Relaxed structures: amorphous Ge17Se55S28

A learned potential made each cell by melting and quenching, and DFT then relaxed it at 0 K.

A cell of the glass, with its volume free (17 Ge, 28 S and 55 Se atoms), relaxed in r2SCAN+rVV10:
100
Lattice="14.4028 0 0 0 14.4028 0 0 0 14.4028" pbc="T T T"
S 1.264 11.732 0.028
S 3.558 5.098 0.148
S 11.746 0.226 0.288
Se 6.765 6.82 0.366
Se 6.045 9.166 0.424
S 0.441 2.055 0.578
S 3.886 8.987 0.579
S 8.482 3.646 0.931
Ge 12.414 12.579 0.925
Se 8.853 12.546 1.026
Se 3.712 13.654 1.313
Se 13.44 5.653 1.421
Se 5.92 12.888 1.459
Se 5.151 5.774 1.593
Se 10.64 11.147 1.585
Ge 13.34 0.88 1.735
Se 7.263 2.116 2.131
Ge 0.101 3.636 2.161
S 13.82 13.258 2.545
Se 2.866 12.296 3.041
Se 2.285 4.007 3.067
Se 11.802 5.763 3.105
Se 13.013 2.394 3.528
S 8.613 7.244 3.46
Se 6.455 13.736 3.656
Se 0.313 8.118 3.756
Se 7.411 3.226 4.176
Se 6.715 8.111 4.15
Se 7.17 10.379 4.537
Ge 4.289 13.337 4.627
S 5.418 3.9 4.831
Ge 12.957 6.944 4.838
S 3.258 0.892 4.949
Se 9.81 0.945 4.922
Se 9.33 5.938 5.067
Se 1.883 3.714 5.346
Se 3.64 8.836 5.283
Se 10.823 11.687 5.447
S 11.64 8.561 5.638
Ge 1.289 9.19 5.646
Se 0.693 11.493 5.656
S 2.519 5.721 6.019
Ge 4.764 2.101 6.066
Se 10.619 2.824 6.078
S 13.337 5.429 6.47
Ge 10.747 13.82 6.49
S 6.548 0.853 6.618
Se 10.144 7.4 6.739
S 7.363 10.51 6.726
Se 4.504 12.175 6.674
Se 12.964 14.395 7.022
Ge 0.802 6.291 7.33
Ge 9.407 11.241 7.296
Ge 2.242 12.282 7.296
S 4.372 8.9 7.358
Se 9 3.636 7.574
S 0.625 8.487 7.644
S 4.939 6.95 7.916
S 3.851 2.759 8.018
S 1.616 14.311 7.981
S 9.361 13.299 8.182
S 6.905 6.948 8.251
Se 12.599 1.901 8.466
Ge 6.716 1.432 8.794
S 5.588 3.394 8.895
Se 9.78 9.634 9.031
Se 8.942 2.091 9.358
Se 1.424 5.435 9.437
Se 2.127 11.202 9.414
Se 12.846 11.361 9.489
Se 0.079 2.401 9.675
S 12 5.771 9.746
Se 5.629 13.995 9.827
Ge 1.208 13.305 9.973
Se 7.18 7.852 10.369
S 13.45 13.21 10.599
Ge 10.933 10.803 10.741
Ge 13.978 6.121 10.765
Se 3.742 8.588 10.865
Se 5.36 6.951 11.456
Se 14.164 8.409 11.486
Se 10.844 5.435 11.609
Se 2.128 0.328 11.653
S 0.193 1.394 11.691
Se 9.946 12.741 11.721
Se 4.82 2.97 11.992
Se 6.853 4.14 12.171
Se 5.903 14.185 12.189
Se 12.164 3.699 12.445
Se 11.104 9.132 12.452
S 14.033 4.883 12.659
S 2.261 11.383 12.701
Se 6.149 11.891 12.697
Ge 2.867 9.203 12.971
Se 8.804 9.283 13.055
Ge 8.484 11.642 13.22
Se 8.457 2.84 13.329
Se 0.906 7.931 13.5
Se 13.572 10.982 14.032
Se 3.96 2.971 14.19

A cell of the glass, with its volume free (17 Ge, 28 S and 55 Se atoms), relaxed in r2SCAN+rVV10:
100
Lattice="14.2995 0 0 0 14.2995 0 0 0 14.2995" pbc="T T T"
S 10.092 0.701 0.034
Ge 11.477 2.484 0.086
Se 13.632 1.485 0.249
S 12.809 8.533 0.23
Se 5.829 5.764 0.424
Se 2.081 7.159 0.641
Se 6.292 12.512 0.57
Ge 3.089 9.306 0.725
S 11.164 11.867 1.2
S 8.247 9.426 1.33
S 12.911 5.116 1.549
Se 3.335 13.122 1.508
Ge 0.325 8.467 1.598
S 1.423 10.414 1.704
Ge 5.947 2.85 1.954
Se 11.18 3.831 2.033
Ge 6.45 10.616 1.995
Se 3.597 2.633 2.228
Se 0.481 4.154 2.203
Se 4.87 8.891 2.247
S 6.634 4.956 2.304
Ge 9.777 10.617 2.394
Se 1.476 14.017 2.778
Se 7.314 1.386 3.183
Se 8.744 12.488 3.474
Se 13.213 11.894 3.716
Se 13.882 7.947 3.794
S 10.708 9.192 3.823
S 6.856 11.476 4.032
Se 11.274 0.584 4.058
Se 0.706 4.617 4.496
Se 8.556 2.867 4.623
Se 1.483 6.845 4.569
Se 2.413 12.997 4.719
Se 13.275 1.32 5.028
Ge 11.689 10.742 5.131
S 4.143 9.918 5.383
S 9.709 1.235 5.484
Se 8.492 6.446 5.535
Se 7.61 8.593 5.468
Ge 0.301 12.317 5.56
S 5.703 14.013 5.788
S 4.634 6.299 5.861
Se 10.05 12.071 6.33
Ge 5.406 8.329 6.412
Se 2.767 1.865 6.488
Se 5.034 1.716 6.551
Se 11.199 4.783 6.711
Se 12.849 9.424 6.718
Se 13.64 14.145 6.827
S 10.288 6.723 6.931
S 0.473 10.558 6.944
Se 3.635 11.261 7.085
Se 5.572 12.571 7.445
Se 5.251 5.033 7.618
Se 14.147 6.387 8.016
Se 1.932 7.49 8.339
S 2.168 0.639 8.381
Se 10.207 3.452 8.489
Se 10.902 11.89 8.491
S 4.982 8.676 8.594
S 9.9 9.953 9.018
S 7.039 2.198 9.339
Se 1.863 3.871 9.314
Ge 5.583 6.659 9.322
Se 11.98 2.262 9.356
Se 7.923 6.653 9.639
S 3.702 0.711 9.681
Se 0.072 12.679 10.031
Ge 13.498 7.219 10.144
Ge 2.26 6.043 10.201
S 13.533 9.463 10.155
Se 7.954 13.129 10.157
Se 2.251 11.787 10.288
Se 5.806 3.61 10.506
Ge 3.515 2.778 10.603
Ge 11.357 9.214 10.562
S 11.354 6.968 10.69
Se 8.278 1.059 10.77
S 14.216 0.314 11.072
Se 12.912 3.64 11.059
Se 4.315 6.38 11.342
S 6.288 12.212 11.296
Se 7.941 8.208 11.4
Se 2.256 9.767 11.497
S 0.647 6.507 11.697
Se 10.634 10.527 12.374
Se 11.143 3.977 12.542
S 10.879 14.212 12.613
Se 2.553 3.175 12.751
Se 4.038 10.088 12.999
Se 7.339 11.378 13.041
Ge 13.128 14.081 12.984
Se 8.936 6.928 13.124
Se 7.531 5.103 13.249
Se 14.184 12.048 13.637
S 2.954 14.148 13.922
Ge 12.329 10.637 14.016
S 6.063 2.037 14.151
Ge 3.82 1.902 14.287

A cell of the glass, with its volume free (17 Ge, 28 S and 55 Se atoms), relaxed in r2SCAN+rVV10:
100
Lattice="14.3048 0 0 0 14.3048 0 0 0 14.3048" pbc="T T T"
Se 0.061 3.742 0.071
Se 2.198 0.827 0.251
S 7.004 3.438 0.51
Se 1.628 11.694 0.47
Se 4.709 10.885 0.663
Se 12.961 13.547 0.83
Ge 3.898 8.651 0.891
Ge 12.286 7.805 1.199
Se 8.811 0.254 1.51
Se 4.019 1.457 1.6
Se 8.337 10.805 1.551
Se 14.077 11.827 1.938
S 5.223 7.234 2.016
S 2.052 8.371 2.138
Ge 7.999 2.337 2.197
Se 2.841 4.5 2.35
Se 13.419 6.054 2.292
S 11.635 9.277 2.749
S 9.769 3.466 2.966
S 8.78 6.964 2.983
Ge 3.291 6.732 3.068
S 7.675 9.919 3.456
S 2.743 13.145 3.571
Se 6.233 13.427 3.66
Se 1.2 3.651 3.823
Ge 10.644 7.724 3.981
Se 6.522 2.168 4.071
Ge 8.64 5.026 4.083
Se 6.341 4.529 4.278
Se 12.106 5.85 4.275
S 9.792 12.382 4.398
Se 1.252 0.106 4.588
Ge 7.657 11.814 4.665
S 2.181 2.069 5.048
Se 1.092 10.017 5.041
Ge 4.403 12.936 5.097
Se 0.935 7.687 5.291
Se 3.154 6.95 5.452
Se 9.99 14.288 5.508
S 12.854 12.226 5.751
S 10.173 8.799 5.87
Se 4.735 10.721 5.952
S 9.671 5.262 6.091
Se 6.576 7.551 6.136
Se 13.169 3.172 6.613
Ge 8.842 7.259 6.762
Se 6.842 11.339 6.842
Ge 14.191 10.861 6.935
Ge 11.384 13.195 7.138
Se 3.955 14.174 7.095
Se 5.094 1.903 7.185
Se 14.022 1.09 7.309
Se 0.652 4.517 7.348
Se 13.564 7.183 7.894
S 1.249 12.352 7.949
Se 8.914 1.844 8.21
Se 12.76 9.485 8.188
S 10.192 11.634 8.215
Ge 5.746 7.084 8.321
S 5.56 4.88 8.499
Se 12.349 0.332 8.768
Se 6.67 1.491 8.887
Se 9.254 4.018 8.885
S 3.9 8.185 8.953
Se 9.115 7.443 9.145
Se 2.37 6.602 9.317
S 0.735 4.044 9.544
Se 12.255 6.146 9.536
S 2.509 3.059 9.75
Se 9.167 12.998 9.737
S 7.093 8.11 9.759
Ge 3.869 4.867 9.972
Ge 1.823 11.771 10.028
S 4.069 11.304 10.137
S 4.985 13.102 10.198
Se 8.06 11.288 10.835
Se 11.356 9.834 11.146
Se 0.732 10.011 11.168
Se 8.964 3.924 11.315
S 13.356 6.543 11.41
S 1.295 13.462 11.378
Se 8.508 1.744 11.835
S 4.825 4.999 12.014
Se 4.786 1.677 12.136
Se 10.628 0.708 12.276
Se 4.761 13.611 12.394
Ge 12.155 8.072 12.526
Se 9.48 10.447 12.515
Ge 0.406 11.834 12.685
Se 3.477 8.084 12.931
Se 12.454 3.62 13.062
Se 3.079 5.776 13.134
Se 12.414 12.251 13.227
S 1.696 2.603 13.345
S 11.268 1.936 13.966
Se 10.5 7.261 14.022
S 13.742 8.613 14.036
Se 7.11 13.944 14.158
Ge 5.787 1.646 14.299
Se 6.8 9.996 14.287

A cell of the glass, with its volume free (17 Ge, 28 S and 55 Se atoms), relaxed in r2SCAN+rVV10:
100
Lattice="14.4719 0 0 0 14.4719 0 0 0 14.4719" pbc="T T T"
S 1.12 3.485 0.107
Se 3.743 1.307 0.324
Se 6.119 1.557 0.438
S 14.443 7.003 0.36
Se 10.678 7.998 0.646
Ge 12.338 6.331 0.703
Se 7.07 12.642 0.77
Se 6.67 10.366 0.941
Se 12.46 14.099 0.969
Ge 10.222 13.657 1.655
Se 3.549 6.35 1.934
Se 7.024 4.708 2.003
Se 3.86 12.409 2.007
Se 3.629 8.707 2.073
S 9.066 1.042 2.205
S 6.072 2.723 2.319
Se 10.773 3.668 2.571
Se 12.374 5.349 2.833
Se 12.027 11.145 2.93
Se 7.803 10.041 3.035
S 1.862 9.37 3.162
Se 7.934 7.78 3.265
Se 3.141 2.981 3.498
Se 8.776 4.488 3.553
Se 0.593 12.496 3.58
S 10.432 12.574 3.582
S 2.707 13.301 3.611
Se 13.981 0.026 3.998
Se 11.258 9.232 4.011
Se 8.649 0.876 4.357
S 6.632 14.433 4.386
S 1.143 3.033 4.462
Se 5.944 7.15 4.551
S 0.507 6.625 5.199
S 2.391 9.416 5.174
Se 4.294 10.526 5.197
S 6.9 12.616 5.286
Se 4.356 3.012 5.513
Ge 1.455 4.721 5.899
S 11.542 5.865 5.903
Se 5.73 8.837 6.098
Se 0.316 0.469 6.216
S 3.672 5.015 6.198
Se 11.722 9.772 6.245
Ge 13.516 6.218 6.845
S 10.469 13.069 6.921
Se 8.998 3.459 7.086
Se 9.933 10.953 7.212
Se 14.154 13.019 7.346
Se 3.952 13.726 7.285
Ge 6.274 13.238 7.365
Se 10.841 2.056 7.507
Se 8.517 7.236 7.453
Ge 10.13 5.472 7.597
Se 0.087 4.338 7.819
S 7.457 0.553 8.098
S 13.34 8.053 8.105
Se 12.095 13.546 8.346
Se 5.994 2.176 8.447
Se 6.785 11.434 8.812
Ge 4.236 0.721 9.122
Se 0.821 7.954 9.191
S 8.965 8.284 9.346
Se 2.937 10.996 9.337
S 5.464 8.003 9.537
Se 2.221 1.916 9.578
Se 11.212 5.237 9.682
Ge 11.051 2.857 9.753
S 13.319 10.868 10.065
Ge 4.929 11.932 10.232
Se 7.002 4.994 10.449
S 13.03 2.258 10.64
Ge 7.368 7.319 10.606
S 3.856 7.487 10.705
S 4.9 14.056 10.929
Ge 14.277 9.08 11.025
Se 9.157 2.15 11.058
Ge 3.208 9.604 11.24
Se 1.035 5.179 11.504
Se 10.913 13.515 11.536
Se 12.513 7.64 11.67
S 2.373 1.587 11.766
Ge 12.791 12.076 11.859
Se 8.457 4.099 12.099
Ge 12.55 0.673 12.151
Se 9.124 9.836 12.295
Se 5.031 10.713 12.274
Se 14.449 13.707 12.256
S 1.392 9.47 12.563
Ge 2.379 3.625 12.723
Se 7.811 7.964 12.837
Ge 11.272 9.077 13.086
Se 4.501 4.593 13.288
S 12.218 4.767 13.561
Ge 14.441 5.132 13.601
S 12.527 10.82 13.699
Se 3.544 6.576 14.008
Se 12.095 1.639 14.287
S 9.113 12.801 14.378
Se 3.335 13.537 14.448

A cell of the glass, with its volume free (17 Ge, 28 S and 55 Se atoms), relaxed in r2SCAN+rVV10:
100
Lattice="14.5724 0 0 0 14.5724 0 0 0 14.5724" pbc="T T T"
Se 3.925 11.503 0.146
S 1.148 5.572 0.387
Se 14.078 13.973 0.353
Se 5.932 3.755 0.489
Ge 0.413 11.758 0.469
Se 12.366 3.446 0.735
Se 10.317 13.474 0.81
Se 4.214 13.665 1.011
S 10.424 6.627 1.134
S 5.92 5.815 1.263
Se 2.419 2.498 1.704
Se 0.509 8.61 1.729
Se 8.969 11.676 1.701
Se 11.085 8.556 1.972
Se 4.722 2.573 2.131
Se 1.47 4.564 2.305
Se 1.07 10.747 2.532
S 7.955 13.182 2.941
Se 13.173 7.995 2.958
Se 11.546 0.837 3.122
Se 7.042 5.57 3.186
Se 4.139 8.107 3.325
Se 12.167 11.607 3.678
Se 7.589 9.57 3.979
Se 0.212 2.276 4.272
Ge 5.136 6.26 4.467
Ge 11.043 13.542 4.529
Se 12.467 2.374 4.647
Se 10.375 6.481 4.609
S 8.795 13.117 4.803
S 3.708 4.598 5.025
Ge 5.459 9.217 4.97
S 0.764 6.475 5.13
Se 0.69 13.12 5.279
Se 8.847 1.701 5.492
Se 3.433 1.12 5.635
Se 12.717 10.504 5.69
Ge 1.087 0.785 5.895
Se 13.623 5.239 5.896
Se 8.774 5.325 5.884
Se 8.905 10.182 5.861
Se 4.437 11.078 6.015
Se 12.001 6.877 6.291
S 9.855 3.464 6.351
Se 2.436 5.785 6.381
Se 2.361 9.989 6.408
Se 5.79 7.374 6.45
S 11.665 13.917 6.629
Ge 13.438 12.534 6.662
S 9.229 8.427 7.131
Ge 7.458 1.559 7.428
S 6.235 14.263 7.444
S 6.316 3.48 7.655
Ge 4.14 0.429 7.788
S 0.345 1.263 7.931
Se 2.578 8.579 8.197
Se 3.081 13.027 8.504
Se 8.078 9.073 8.96
Se 13.956 12.275 8.954
Ge 0.978 14.004 9.056
S 8.72 1.74 9.278
S 8.856 5.427 9.337
Se 3.848 2.103 9.431
Se 12.634 5.578 9.445
Ge 7.554 3.624 9.546
S 5.281 6.229 9.543
S 11.293 10.508 9.659
Ge 7.375 7.022 9.897
S 1.947 9.677 10.136
Se 11.122 7.121 10.366
S 8.448 12.642 10.531
Se 12.429 9.047 10.867
Se 12.639 3.794 10.958
Se 6.993 11.082 11.146
Se 0.962 0.055 11.323
Ge 3.236 0.728 11.263
Ge 10.338 11.679 11.331
S 3.181 8.867 11.462
Se 6.518 3.415 11.65
Se 2.2 6.79 11.624
Ge 5.572 5.6 11.676
S 4.72 13.665 11.694
S 11.799 13.296 11.935
S 14.535 3.806 12.109
Se 7.223 7.23 12.257
S 8.617 0.896 12.666
S 9.633 2.595 12.95
S 3.595 1.924 13.112
Se 3.637 5.672 13.057
Se 9.715 10.14 13.071
Se 7.571 11.107 13.408
Se 12.928 6.983 13.498
S 2.093 11.605 13.532
Ge 4.995 0.224 13.6
S 10.75 6.682 13.682
Se 11.676 1.856 13.752
Ge 13.821 4.825 13.965
Ge 12.204 12.757 14.089
Se 13.057 10.569 14.302
Se 7.24 0.454 14.399

A cell of the glass, with its volume free (17 Ge, 28 S and 55 Se atoms), relaxed in r2SCAN+rVV10:
100
Lattice="14.4586 0 0 0 14.4586 0 0 0 14.4586" pbc="T T T"
Se 6.8 6.132 0.299
Se 14.046 7.64 0.521
Ge 5.479 0.143 0.624
S 7.677 0.207 1.057
Se 10.396 6.086 1.136
Ge 11.771 8.007 1.122
S 14.221 4.245 1.298
Se 14.376 11.547 1.346
Se 4.271 2.07 1.371
Se 8.309 11.489 1.607
Se 12.861 13.299 1.713
Se 4.797 12.677 1.829
S 0.149 6.111 2.045
S 4.795 8.645 2.003
Se 8.429 9.262 2.32
Ge 5.614 6.532 2.378
Se 2.634 13.519 2.354
Se 14.235 0.508 2.64
Se 3.716 5.133 2.696
Se 10.371 1.745 3.041
S 11.629 8.893 3.171
S 3.21 8.982 3.234
Se 3.367 1.074 3.321
Se 9.568 12.365 3.413
Se 11.618 3.638 3.603
Se 13.869 9.037 3.566
Se 7.324 6.243 4.041
S 7.076 2.229 4.062
Se 3.66 10.689 4.579
S 8.903 1.57 4.694
Se 0.955 3.64 4.717
Se 8.022 9.59 4.71
Se 4.167 4.148 4.798
S 7.975 11.786 4.804
Se 13.805 0.437 4.964
Ge 6.536 4.205 5.001
Ge 13.259 2.724 5.108
S 12.885 6.123 5.178
S 13.449 11.784 5.377
Se 0.576 5.832 5.583
S 13.861 9.772 5.605
Se 4.654 7.328 6.32
Se 11.485 12.111 6.359
Se 2.379 13.214 6.571
Ge 4.213 9.648 6.66
Ge 12.273 5.2 7.137
S 12.666 2.995 7.231
Se 9.917 5.124 7.221
Se 6.572 4.373 7.4
S 7.74 7.795 7.396
Se 2.831 0.891 7.479
S 5.936 10.795 7.578
Se 3.111 6.272 7.77
Se 9.772 0.698 7.906
S 6.537 2.277 8.081
S 2.567 9.838 8.14
Ge 9.523 7.057 8.474
Se 11.367 8.617 8.471
Ge 12.551 12.527 8.467
S 13.817 14.383 8.493
Ge 1.068 12.905 8.561
Se 9.229 12.985 8.568
S 14.224 11.069 8.791
Se 13.537 6.294 8.855
Ge 6.745 9.166 8.86
S 0.528 4.623 9.13
Se 4.075 0.238 9.332
Se 8.366 1.991 9.265
Ge 3.156 8.056 9.339
S 8.213 10.252 10.16
Se 10.903 12.52 10.158
Se 5.267 8.191 10.43
Se 11.605 3.357 10.532
Se 2.473 13.287 10.454
S 8.867 6.638 10.562
Se 11.76 8.859 10.797
Ge 13.941 3.717 10.893
Se 1.526 7.71 11.052
Ge 9.435 8.702 11.228
S 0.496 1.792 11.43
Se 0.415 11.256 12.08
S 7.051 13.725 12.128
S 14.022 5.237 12.491
Se 2.043 9.493 12.452
Se 12.077 0.307 12.635
Se 5.267 0.442 12.708
Se 3.972 5.736 12.653
Ge 10.946 3.411 12.846
Se 8.677 2.652 12.884
Se 1.898 2.272 13.116
Se 10.465 5.735 13.262
Ge 8.529 0.34 13.438
Se 9.097 9.184 13.528
S 5.576 4.645 13.694
Se 10.454 13.447 13.71
Ge 1.028 4.349 13.899
S 11.206 9.587 14.019
Se 1.175 12.38 13.96
Se 12.395 2.069 14.182
S 2.538 5.995 14.309
